Relaxed structures from a DFT study of these cases:
- an O vacancy with 2 N in place of 2 O beside it near the interface of amorphous Al2O3 on amorphous InGaZnO4
- an O vacancy near the interface of amorphous Al2O3 on amorphous InGaZnO4

They can include metastable forms and reference structures, such as a clean host or a free molecule. Learned potentials proposed many of the starting structures, and made any amorphous part.

A periodic cell (Al52Ga20In20N2O155Zn20, charge -1, net moment 1 μB), relaxed in HSE06:
269
Lattice="11 0 0 0 11 0 0 0 25.6374" pbc="T T T"
N 5.312 6.924 0.131
Ga 8.369 3.699 0.212
O 0.19 9.896 0.197
O 7.46 9.385 0.326
In 2.667 4.1 0.493
Zn 6.806 0.192 0.633
Zn 3.497 0.631 0.632
O 8.934 5.317 0.976
Ga 5.946 5.397 1.029
In 3.542 7.696 0.974
O 5.761 3.303 1.139
In 10.912 6.131 1.117
O 1.377 7.718 1.058
In 9.348 9.043 1.058
O 3.299 9.879 1.534
O 3.006 2.279 1.613
O 9.128 2.696 1.593
Zn 0.059 2.872 1.583
O 0.393 0.92 1.698
Zn 1.414 9.707 1.776
O 0.842 4.515 2.207
O 5.771 0.342 2.312
Ga 5.828 2.171 2.538
O 9.66 7.494 2.512
O 8.794 10.552 2.476
N 6.415 5.629 2.847
Zn 8.4 5.693 2.872
O 4.234 7.742 2.969
Ga 10.356 0.292 3.062
Ga 2.853 2.055 3.42
In 4.25 9.897 3.427
Zn 8.873 2.879 3.493
O 0.395 9.722 3.469
O 1.1 6.754 3.717
O 7.183 2.064 3.781
O 4.611 2.675 3.87
Ga 10.746 7.968 3.943
Zn 5.095 4.702 3.963
Ga 1.352 4.908 3.958
O 2.886 0.368 4.088
In 7.366 10.916 4.11
In 6.068 7.319 4.181
O 9.338 4.554 4.281
Zn 2.935 7.122 4.255
O 6.026 9.375 4.32
O 1.649 3.032 4.362
O 10.126 1.464 4.458
O 3.242 5.174 4.505
Zn 1.606 10.18 5.001
O 2.99 8.856 5.104
O 7.883 6.96 5.152
Ga 5.682 2.404 5.497
O 8.731 10.098 5.506
O 6.172 4.188 5.579
Zn 0.117 3.017 5.654
O 10.641 8.153 5.74
O 6.539 0.866 5.907
O 0.884 4.95 5.877
In 8.255 5.053 5.954
O 5.047 6.865 6.061
In 2.806 4.052 6.328
In 9.778 0.57 6.447
O 4.119 2.32 6.576
In 8.672 8.264 6.608
Zn 0.305 6.579 6.713
O 0.838 10.766 6.709
In 3.901 8.327 6.902
O 9.738 2.62 7.015
Zn 2.709 0.963 7.107
O 1.486 2.572 7.174
Zn 5.633 5.427 7.341
O 4.157 10.424 7.287
O 9.456 6.336 7.408
O 1.751 7.737 7.602
In 6.373 10.852 7.67
O 7.458 4.48 7.794
O 7.084 8.868 7.861
Ga 0.833 9.34 7.904
O 3.992 4.513 7.973
O 8.447 0.46 8.121
In 8.092 2.588 8.477
Ga 4.408 2.743 8.534
O 6.086 1.918 8.635
O 10.145 9.093 8.649
In 0.262 3.034 8.808
Zn 8.602 5.529 9.011
O 4.199 8.363 9.011
O 3.321 1.202 9.114
Ga 3.882 10.259 9.17
O 5.9 6.145 9.25
O 1.976 9.805 9.349
O 10.971 1.121 9.582
O 9.448 3.784 9.623
Zn 2.277 7.632 9.561
In 6.285 8.161 9.655
O 5.677 10.427 9.795
In 9.372 10.922 9.94
O 1.697 3.915 9.998
Ga 9.997 7.92 10.142
Zn 1.669 0.529 10.18
O 8.345 7.061 10.23
O 4.529 3.454 10.354
Ga 4.71 5.314 10.355
O 0.507 6.956 10.389
Zn 6.133 1.274 10.549
O 8.091 1.482 10.584
O 3.226 6.453 10.757
Ga 2.883 3.033 11.179
O 9.761 9.392 11.304
In 1.238 5.361 11.579
In 9.198 2.826 11.703
O 2.191 1.44 11.752
O 5.89 8.503 11.931
O 3.373 9.373 11.887
O 5.457 5.947 12.014
Zn 7.553 6.261 11.965
Ga 4.226 7.535 11.989
O 5.261 1.245 12.245
O 10.957 3.711 12.158
O 8.143 4.506 12.392
Zn 4.991 10.354 12.4
O 2.863 4.286 12.494
O 10.167 1.158 12.852
Ga 0.994 1.298 13.14
Ga 9.799 8.927 13.098
O 8.293 7.76 13.189
Zn 4.354 4.934 13.448
O 0.55 8.265 13.437
Ga 2.285 9.117 13.375
O 3.289 7.337 13.527
O 0.596 5.596 13.64
Ga 5.933 2.06 13.713
O 7.787 2.192 13.813
Ga 6.684 8.438 13.754
Al 0.018 3.985 13.905
O 5.883 3.865 14.009
O 1.539 10.761 13.976
Al 7.776 4.057 14.059
O 6.242 10.189 14.053
O 1.058 2.648 14.359
O 9.499 9.925 14.585
Al 0.652 6.956 14.661
In 9.297 1.054 14.815
O 9.496 3.848 14.828
O 7.482 5.572 15.025
O 3.102 9.209 15.127
O 5.752 7.6 15.203
O 5.311 1.451 15.386
O 4.15 5.692 15.381
Al 3.655 7.493 15.351
O 10.197 7.209 15.602
O 1.986 6.746 15.738
Al 1.958 10.418 15.733
Al 6.176 10.923 15.659
Al 5.853 5.652 15.829
O 3.085 3.415 15.906
Al 9.835 8.949 16.039
Al 1.412 2.54 16.134
Al 8.63 6.473 16.076
O 7.817 0.275 16.212
Al 2.498 5.067 16.177
O 2.242 1.008 16.33
O 10.547 1.873 16.413
O 0.716 4.27 16.405
O 8.193 8.238 16.352
O 0.456 9.628 16.407
Al 4.589 2.728 16.471
Al 9.855 3.567 16.671
O 5.761 4.066 16.787
O 5.518 9.741 16.758
Al 6.504 8.215 16.91
O 8.086 2.749 17.181
O 8.917 5.102 17.179
O 6.674 6.38 17.337
O 3.985 7.665 17.32
Al 7.309 4.247 17.614
O 2.7 10.132 17.66
Al 7.879 1.113 17.771
O 2.602 5.249 17.94
Al 4.2 9.328 17.852
O 4.268 1.885 17.97
O 1.526 2.537 18.122
Al 0.983 9.532 18.13
Al 2.606 1.021 18.192
O 10.263 3.46 18.519
Al 1.119 4.318 18.506
Al 2.835 6.894 18.461
O 6.468 0.515 18.641
O 1.406 7.897 18.608
O 10.203 9.043 18.594
O 9.318 0.766 18.724
Al 10.871 1.773 18.684
O 6.742 8.492 18.678
O 0.851 0.184 18.834
O 0.068 5.715 18.852
Al 7.194 6.798 19.107
Al 9.431 4.999 19.233
O 7.492 4.642 19.314
O 8.918 6.792 19.32
Al 10.683 7.385 19.274
Al 5.081 1.419 19.507
O 4.551 9.447 19.576
Al 9.448 10.261 19.637
Al 6.33 9.909 19.801
O 3.315 0.802 19.938
O 3.526 6.734 20.088
O 1.812 4.258 20.312
O 6.002 6.311 20.306
O 5.949 2.777 20.42
O 0.399 1.887 20.476
O 7.965 10.13 20.48
Al 0.92 0.176 20.72
Al 6.175 4.567 20.735
O 1.926 9.691 20.771
O 5.64 0.341 20.928
O 9.744 4.679 20.966
O 0.065 7.412 21.002
Al 3.654 10.265 20.965
Al 2.911 5.422 21.069
O 10.371 10.38 21.083
Al 4.955 7.489 21.158
Al 1.264 3.012 21.436
O 6.216 8.756 21.451
O 4.34 4.494 21.608
Al 6.598 1.671 21.746
Al 0.04 5.746 21.827
Al 1.598 8.15 21.752
O 3.581 8.484 21.976
Al 7.581 9.627 22.122
O 8.217 2.355 22.204
O 1.833 6.302 22.165
O 7.122 4.841 22.289
Al 8.809 4.205 22.405
O 0.964 0.398 22.529
O 2.625 2.43 22.489
O 0.477 4.012 22.627
O 3.831 10.965 22.73
Al 4.113 3.28 22.853
O 5.067 6.707 22.912
Al 10.548 10.211 22.853
O 9.015 9.052 22.985
O 7.088 0.142 23.05
O 5.558 2.276 23.097
O 9.743 5.921 23.088
O 0.671 8.817 23.236
Al 2.418 0.828 23.282
Al 6.436 5.818 23.642
Al 4.123 8.062 23.61
Al 9.219 7.438 23.747
Al 5.347 10.984 23.658
Al 8.574 1.599 23.787
O 9.928 0.49 24.137
O 9.303 3.502 24.135
O 7.505 7.171 24.143
O 5.362 9.247 24.197
Al 0.082 3.888 24.3
O 4.082 3.565 24.602
O 2.751 8.139 24.657
O 2.089 0.514 24.941
Al 5.727 2.73 24.992
O 6.688 4.554 24.956
Al 0.971 8.402 24.965
O 5.164 0.875 25.21
O 7.483 1.961 25.174
O 0.952 5.106 25.207
O 10.201 7.653 25.218
Al 6.457 8.208 25.155
O 0.506 2.524 25.294
Al 0.372 0.723 25.447

A periodic cell (Al52Ga20In20O158Zn20), relaxed in r2SCAN:
270
Lattice="11 0 0 0 11 0 0 0 25.6374" pbc="T T T"
Ga 8.359 3.68 0.095
O 9.739 4.929 0.216
O 7.624 9.465 0.233
O 0.358 10.027 0.24
In 2.585 3.939 0.408
O 5.768 7.162 0.628
Zn 6.936 0.217 0.659
Zn 3.557 0.581 0.656
In 3.646 7.502 1.048
O 5.834 3.199 1.128
Ga 5.735 5.268 1.062
In 0.159 6.18 1.139
O 1.483 7.826 1.142
In 9.486 9.157 1.063
O 3.89 5.372 1.318
Zn 10.806 3.061 1.512
O 3.089 2.231 1.603
O 3.423 9.848 1.552
O 0.308 1.118 1.708
O 8.879 2.832 1.662
Zn 1.546 9.744 1.821
O 0.933 4.473 2.201
O 5.892 0.298 2.349
O 9.667 7.425 2.497
O 8.85 10.57 2.539
Ga 5.884 2.131 2.558
O 6.506 5.56 2.839
Ga 10.41 0.372 3.099
O 4.368 7.731 3.068
Zn 8.442 6.015 3.266
Ga 2.885 2.058 3.394
In 4.344 9.923 3.444
O 0.427 9.748 3.451
Zn 8.851 2.914 3.568
O 1.133 6.736 3.64
O 7.175 2.084 3.883
O 4.646 2.694 3.858
Zn 5.052 4.704 3.949
Ga 1.393 4.881 3.948
Ga 10.807 7.976 3.91
O 2.92 0.368 4.074
Zn 2.932 7.144 4.247
In 7.455 10.936 4.216
O 9.356 4.596 4.295
O 1.721 3.019 4.394
In 6.02 7.368 4.355
O 10.11 1.49 4.532
O 3.263 5.215 4.535
O 6.063 9.431 4.487
Zn 1.64 10.204 4.996
O 7.911 6.907 5.062
O 3.005 8.857 5.107
Ga 5.749 2.416 5.495
O 6.198 4.237 5.54
Zn 0.139 2.934 5.633
O 8.806 10.104 5.616
O 10.662 8.076 5.7
O 0.869 4.91 5.852
O 6.658 0.925 6.02
In 8.293 4.953 6.037
O 5.053 6.832 6.151
In 2.808 4.024 6.319
O 4.149 2.312 6.551
In 9.804 0.56 6.665
Zn 0.31 6.525 6.707
In 8.74 8.255 6.673
O 0.875 10.742 6.705
In 3.879 8.313 6.941
O 9.696 2.677 7.038
Zn 2.741 0.921 7.076
O 1.487 2.529 7.159
O 4.168 10.402 7.322
Zn 5.629 5.395 7.387
O 9.431 6.26 7.39
O 1.777 7.664 7.577
In 6.4 10.828 7.731
O 7.029 8.803 7.806
O 7.397 4.442 7.851
Ga 0.837 9.273 7.857
O 3.971 4.499 8.002
O 8.457 0.422 8.339
In 8.055 2.564 8.545
Ga 4.378 2.716 8.52
O 10.132 8.915 8.46
O 6.038 1.889 8.644
In 0.242 3.086 8.767
Zn 8.534 5.535 9.044
O 3.305 1.177 9.091
O 4.18 8.326 9.062
Ga 3.862 10.22 9.22
O 5.895 6.114 9.278
O 1.936 9.759 9.327
O 10.928 1.103 9.392
O 9.451 3.846 9.648
Zn 2.236 7.588 9.565
In 6.289 8.151 9.654
O 5.66 10.411 9.863
Zn 1.618 0.544 10.029
O 1.67 3.912 10.009
Ga 9.973 7.932 10.05
O 8.301 7.093 10.21
Ga 4.668 5.276 10.337
In 9.369 0.184 10.363
O 4.51 3.409 10.371
O 0.464 6.936 10.363
Zn 6 1.356 10.556
O 7.939 1.699 10.647
O 3.171 6.392 10.76
Ga 2.851 3.005 11.184
O 9.748 9.363 11.252
O 2.149 1.383 11.645
In 1.192 5.341 11.596
In 9.158 3.011 11.703
O 3.381 9.347 11.803
O 5.404 5.913 12.016
Zn 7.481 6.343 11.954
Ga 4.204 7.498 11.963
O 5.892 8.458 11.962
O 5.17 1.22 12.258
O 10.969 3.661 12.273
Zn 5.016 10.315 12.326
O 8.096 4.625 12.425
O 10.077 1.004 12.479
O 2.809 4.21 12.548
Ga 0.881 1.234 12.947
Ga 9.793 8.922 13.053
O 8.29 7.77 13.21
Ga 2.276 9.118 13.29
Zn 4.339 4.87 13.425
O 0.533 8.269 13.387
O 3.236 7.351 13.493
O 0.561 5.611 13.621
Ga 5.934 2.015 13.685
O 7.799 2.188 13.735
Ga 6.675 8.444 13.776
O 1.478 10.74 13.865
O 5.867 3.82 14.009
Al 0.05 3.992 14.073
Al 7.725 4.081 14.061
O 6.247 10.2 14.054
O 0.833 2.402 14.323
O 9.496 9.976 14.524
Al 0.635 6.983 14.625
In 9.306 1.093 14.756
O 9.406 3.813 14.834
O 7.437 5.593 15.037
O 3.072 9.234 15.085
O 5.715 7.61 15.217
O 4.109 5.689 15.328
Al 3.619 7.507 15.309
O 5.325 1.45 15.378
O 10.183 7.251 15.57
Al 1.894 10.434 15.616
O 1.955 6.766 15.726
Al 6.182 10.925 15.667
O 3.042 3.378 15.788
Al 5.804 5.698 15.832
O 0.655 4.249 16.003
Al 8.631 6.495 16.035
Al 9.801 8.995 15.991
Al 1.365 2.497 16.06
Al 2.432 5.035 16.059
O 7.834 0.299 16.207
O 2.204 0.981 16.295
O 8.168 8.262 16.32
Al 4.572 2.756 16.398
O 0.421 9.675 16.372
O 10.492 1.873 16.467
Al 9.781 3.569 16.665
O 5.718 4.104 16.779
O 5.511 9.748 16.784
Al 6.501 8.222 16.923
O 8.05 2.803 17.218
O 8.915 5.148 17.178
O 3.943 7.657 17.266
O 6.646 6.392 17.364
Al 7.267 4.32 17.617
O 2.697 10.15 17.691
Al 7.892 1.145 17.765
O 2.498 5.198 17.833
Al 4.163 9.305 17.831
O 4.252 1.914 17.902
O 1.511 2.585 18.046
Al 2.596 1.034 18.135
Al 0.956 9.578 18.091
Al 2.723 6.865 18.318
O 10.292 3.516 18.501
O 1.364 7.934 18.549
O 6.47 0.525 18.627
O 10.196 9.094 18.619
Al 10.87 1.803 18.672
Al 1.156 4.3 18.669
O 6.762 8.501 18.693
O 0.856 0.221 18.833
O 9.31 0.825 18.764
O 0.111 5.736 18.905
Al 7.211 6.793 19.139
Al 9.456 5.044 19.243
O 7.477 4.708 19.331
O 8.941 6.822 19.345
Al 10.699 7.431 19.307
Al 5.073 1.482 19.436
O 4.553 9.32 19.605
Al 9.482 10.32 19.676
Al 6.384 9.949 19.777
O 3.317 0.846 19.875
O 3.477 6.729 19.916
O 5.956 6.372 20.321
O 5.927 2.778 20.406
O 1.877 4.252 20.358
O 0.452 1.952 20.471
O 7.989 10.177 20.506
Al 0.989 0.224 20.723
Al 4.859 7.751 20.713
Al 6.125 4.603 20.752
O 2.043 9.74 20.833
O 5.539 0.307 20.853
O 9.76 4.708 20.996
Al 2.968 5.478 21.046
O 0.112 7.449 21.031
Al 3.74 10.416 20.951
O 10.446 10.413 21.1
O 6.232 8.748 21.425
Al 1.29 3.034 21.544
O 4.397 4.577 21.611
Al 6.533 1.589 21.738
Al 1.668 8.17 21.777
Al 0.125 5.75 21.89
O 8.222 2.153 22.031
O 3.662 8.293 21.98
O 1.906 6.33 22.148
Al 7.619 9.575 22.127
Al 8.769 3.905 22.206
O 7.191 4.779 22.255
O 1.037 0.477 22.53
O 2.74 2.456 22.458
O 0.532 4.065 22.706
O 3.875 10.918 22.769
Al 4.178 3.368 22.887
Al 10.636 10.254 22.877
O 7.005 0.066 22.999
O 9.097 9.063 22.983
O 5.631 2.359 23.087
Al 2.499 0.89 23.297
O 10.074 5.994 23.294
O 0.801 8.881 23.283
O 5.113 6.441 23.552
Al 4.2 7.896 23.602
Al 8.653 1.611 23.727
Al 6.664 5.743 23.673
Al 5.366 10.796 23.731
Al 9.387 7.487 23.818
O 9.232 3.398 23.894
O 9.993 0.511 24.144
O 7.67 7.144 24.177
O 5.431 9.096 24.225
Al 10.887 4.33 24.397
O 4.128 3.478 24.649
O 2.901 8.095 24.748
O 2.148 0.703 24.967
Al 5.72 2.591 24.996
Al 1.12 8.479 25.022
O 7.521 1.911 25.109
O 6.787 4.637 25.103
O 5.215 0.779 25.213
O 1.264 5.286 25.165
Al 6.63 8.199 25.18
O 0.456 2.743 25.291
O 10.329 7.776 25.301
Al 0.426 0.907 25.472
